Relaxed structures: In0.125Ga0.875As/Al0.0625Ga0.9375As0.5625P0.4375 on GaAs(001)

Each layer is strained to the substrate's lattice, and an alloy is one quasirandom cell.

A superlattice of the two layers (Al2As39Ga42In4P9), relaxed in r2SCAN:
96
Lattice="7.9917 0 0 0 7.9917 0 0 0 33.6779" pbc="T T T"
Ga 0.023 4.058 0.715
In 0.036 7.94 0.713
Ga 3.972 4.021 0.765
Ga 3.949 7.97 0.755
As 6.006 4.101 2.103
As 1.985 4.01 2.206
As 5.907 7.892 2.169
As 2.073 0.001 2.297
In 5.994 2.016 3.624
Ga 5.977 5.981 3.645
Ga 2.003 2.024 3.659
Ga 2.009 5.981 3.669
As 0.084 2 5.145
As 3.916 2.009 5.146
As 3.999 5.981 5.085
As 7.985 5.995 5.066
Ga 0.013 4.013 6.515
Ga 3.986 4.007 6.509
Ga 0.014 7.977 6.515
Ga 3.984 7.979 6.51
As 5.993 0.002 7.918
As 2.014 4.009 7.919
As 5.981 3.996 7.9
As 2.001 7.981 7.938
Ga 2.016 2.011 9.327
Ga 5.979 2.012 9.325
Ga 2.014 5.984 9.325
Ga 5.977 5.982 9.322
As 0.002 2.084 10.696
As 0.01 5.914 10.677
As 3.999 1.992 10.776
As 3.984 5.998 10.755
Ga 0.024 4.011 12.173
Ga 3.985 4.009 12.172
In 0.016 7.984 12.205
Ga 3.986 7.977 12.195
As 5.998 4.078 13.544
As 2.009 3.994 13.626
As 2.099 0.009 13.726
As 5.898 7.901 13.669
Ga 2.034 2.024 15.098
In 5.975 2.035 15.118
Ga 5.977 5.95 15.093
Ga 2.019 5.973 15.076
As 0.013 5.983 16.481
As 3.987 5.958 16.523
As 0.111 2.004 16.576
As 3.9 2.025 16.644
Ga 0.068 4.015 17.946
Al 0.026 7.969 17.916
Ga 3.976 7.953 17.947
Ga 3.931 4.03 18.013
As 6.013 4.007 19.307
As 6.008 7.978 19.315
P 1.98 4.026 19.356
As 1.987 7.959 19.361
Ga 5.999 2.007 20.697
Ga 1.993 2.051 20.678
Ga 1.953 5.939 20.748
Ga 6.042 5.981 20.739
As 0.004 2.017 22.095
As 3.993 2.024 22.09
As 4 5.967 22.101
P 7.99 5.969 22.094
Ga 0.003 7.937 23.407
Ga 3.993 0 23.454
Ga 4 3.996 23.542
Ga 7.988 4.046 23.491
P 1.982 4.01 24.825
P 6.009 4.008 24.832
As 1.98 7.977 24.824
As 6.011 7.98 24.831
Ga 1.943 2.045 26.154
Ga 6.048 2.052 26.169
Ga 1.992 5.946 26.198
Ga 5.998 5.94 26.209
P 0.005 2.02 27.523
As 3.99 2.011 27.506
P 0.005 5.969 27.525
P 3.988 5.976 27.506
Ga 3.994 7.938 28.845
Al 7.99 7.991 28.8
Ga 0.036 3.994 28.864
Ga 3.95 4.045 28.869
P 2.001 4.002 30.206
As 5.98 4.006 30.224
As 1.981 7.986 30.223
As 6.007 7.975 30.24
Ga 5.967 2.01 31.617
Ga 2.013 2.057 31.568
Ga 1.957 5.933 31.574
Ga 6.023 5.973 31.659
P 0.028 5.897 32.928
As 3.975 2.006 33.044
As 0.009 2.096 32.953
As 3.955 5.988 33
